Relaxed surfaces of Pt3PbSb2 (Cmcm)

Miller indices refer to the conventional cell with roughly a = 4.2 Å, b = 22.0 Å, c = 5.5 Å. A slab's termination, or an adsorbate's site, needn't be the most stable one. Unless it was free, the lattice is the bulk crystal's, which may come from another functional.

A (010) slab (2 Pb, 6 Pt and 4 Sb atoms), relaxed in r2SCAN:
12
Lattice="4.1991 0 0 0 5.5241 0 0 0 24.1838" pbc="T T F"
Sb 0 1.381 7.368
Pt 2.1 2.775 8.469
Pt 2.1 5.512 8.469
Sb 0 4.143 9.588
Pb 2.1 1.381 10.876
Pt 0 0 12.092
Pt 0 2.762 12.092
Pb 2.1 4.143 13.308
Sb 0 1.381 14.596
Pt 2.1 0.012 15.714
Pt 2.1 2.75 15.714
Sb 0 4.143 16.816

A (100) slab (10 Pb, 30 Pt and 20 Sb atoms), relaxed in r2SCAN:
60
Lattice="5.5241 0 0 0 22.1052 0 0 0 22.8182" pbc="T T F"
Pb 1.381 9.604 7.03
Pb 4.143 12.501 7.03
Sb 1.381 2.315 7.17
Sb 4.143 4.953 7.204
Sb 1.381 17.152 7.204
Sb 4.143 19.79 7.17
Pt 0 0 7.357
Pt 2.762 0 7.357
Pt 2.768 7.208 7.65
Pt 5.518 7.208 7.65
Pt 0.006 14.897 7.65
Pt 2.756 14.897 7.65
Pt 0 11.053 9.118
Pt 2.762 11.053 9.118
Pt 0.016 3.712 9.239
Pt 2.746 3.712 9.239
Pt 2.778 18.394 9.239
Pt 5.508 18.394 9.239
Pb 4.143 1.28 9.308
Sb 4.143 8.735 9.301
Sb 1.381 13.37 9.301
Pb 1.381 20.825 9.308
Sb 1.381 6.034 9.479
Sb 4.143 16.071 9.479
Pt 0 0 11.409
Pt 2.762 0 11.409
Sb 1.381 2.399 11.409
Sb 4.143 4.831 11.409
Pt 2.801 7.316 11.409
Pt 5.485 7.316 11.409
Pb 1.381 9.85 11.409
Pb 4.143 12.255 11.409
Pt 0.039 14.789 11.409
Pt 2.723 14.789 11.409
Sb 1.381 17.274 11.409
Sb 4.143 19.706 11.409
Sb 1.381 6.034 13.339
Sb 4.143 16.071 13.339
Pb 4.143 1.28 13.51
Sb 4.143 8.735 13.517
Sb 1.381 13.37 13.517
Pb 1.381 20.825 13.51
Pt 0.016 3.712 13.579
Pt 2.746 3.712 13.579
Pt 2.778 18.394 13.579
Pt 5.508 18.394 13.579
Pt 0 11.053 13.7
Pt 2.762 11.053 13.7
Pt 2.768 7.208 15.168
Pt 5.518 7.208 15.168
Pt 0.006 14.897 15.168
Pt 2.756 14.897 15.168
Pt 0 0 15.461
Pt 2.762 0 15.461
Sb 1.381 2.315 15.648
Sb 4.143 4.953 15.614
Sb 1.381 17.152 15.614
Sb 4.143 19.79 15.648
Pb 1.381 9.604 15.788
Pb 4.143 12.501 15.788

A (190) slab (10 Pb, 30 Pt and 20 Sb atoms), relaxed in r2SCAN:
60
Lattice="5.5241 0 0 0 21.891 0 0 0 23.0303" pbc="T T F"
Pb 1.381 19.567 6.934
Pb 4.143 2.53 7.042
Sb 4.143 16.693 7.253
Pt 0.001 0.1 7.387
Pt 2.761 0.1 7.387
Sb 1.381 4.904 7.351
Sb 4.143 9.422 7.369
Sb 1.381 12.077 7.361
Pt 2.786 14.329 7.645
Pt 5.5 14.329 7.645
Pt 0.009 7.189 7.831
Pt 2.753 7.189 7.831
Pt 0.012 18.186 9.089
Pt 2.75 18.186 9.089
Sb 1.381 1.214 9.301
Pb 4.143 20.586 9.252
Pt 0.012 3.582 9.409
Pt 2.75 3.582 9.409
Pt 2.778 10.786 9.39
Pt 5.508 10.786 9.39
Pb 1.381 15.793 9.436
Sb 4.143 13.147 9.549
Sb 4.143 5.867 9.598
Sb 1.381 8.503 9.632
Sb 1.381 19.365 11.299
Sb 4.143 2.329 11.436
Pb 4.143 17.024 11.38
Pt 0.011 21.832 11.412
Pt 2.751 21.832 11.412
Pt 0 14.498 11.515
Pt 2.762 14.498 11.515
Sb 1.381 4.777 11.595
Pt 2.773 7.165 11.618
Pt 5.513 7.165 11.618
Sb 4.143 9.632 11.731
Pb 1.381 11.973 11.65
Sb 1.381 1.239 13.432
Sb 4.143 20.493 13.398
Sb 1.381 15.849 13.481
Pt 2.774 3.524 13.621
Pt 5.512 3.524 13.621
Pb 4.143 13.203 13.594
Pt 0.016 18.211 13.64
Pt 2.746 18.211 13.64
Sb 4.143 5.892 13.73
Pb 1.381 8.411 13.778
Pt 2.774 10.81 13.941
Pt 5.512 10.81 13.941
Pt 2.771 21.808 15.199
Pt 5.515 21.808 15.199
Pt 0.024 14.667 15.385
Pt 2.738 14.667 15.385
Pt 2.764 7.005 15.643
Pt 5.523 7.005 15.643
Sb 4.143 2.201 15.68
Sb 4.143 16.92 15.669
Sb 1.381 19.575 15.661
Sb 1.381 12.304 15.777
Pb 1.381 4.575 15.989
Pb 4.143 9.429 16.097

A (130) slab (6 Pb, 18 Pt and 12 Sb atoms), relaxed in r2SCAN:
36
Lattice="5.5241 0 0 0 12.7213 0 0 0 24.1787" pbc="T T F"
Pb 4.143 6.39 7.221
Sb 4.143 2.067 7.432
Sb 4.143 10.515 7.474
Pt 0.003 4.2 8.44
Pt 2.759 4.2 8.44
Pt 2.788 12.607 8.632
Pt 5.498 12.607 8.632
Pt 0.009 8.513 8.665
Pt 2.753 8.513 8.665
Sb 1.381 6.297 9.492
Pb 1.381 2.078 9.576
Sb 1.381 10.602 9.675
Pb 4.143 4.23 10.859
Sb 4.143 8.401 10.956
Sb 4.143 12.696 10.996
Pt 0 2.079 12.089
Pt 2.762 2.079 12.089
Pt 0.021 6.366 12.095
Pt 2.741 6.366 12.095
Pt 2.783 10.513 12.084
Pt 5.503 10.513 12.084
Sb 1.381 4.184 13.182
Sb 1.381 8.479 13.222
Pb 1.381 12.649 13.319
Sb 4.143 6.278 14.504
Pb 4.143 2.08 14.603
Sb 4.143 10.583 14.687
Pt 0.026 4.273 15.547
Pt 2.736 4.273 15.547
Pt 2.771 8.366 15.513
Pt 5.515 8.366 15.513
Pt 2.765 12.679 15.738
Pt 5.521 12.679 15.738
Sb 1.381 2.091 16.747
Sb 1.381 6.364 16.705
Pb 1.381 10.489 16.957
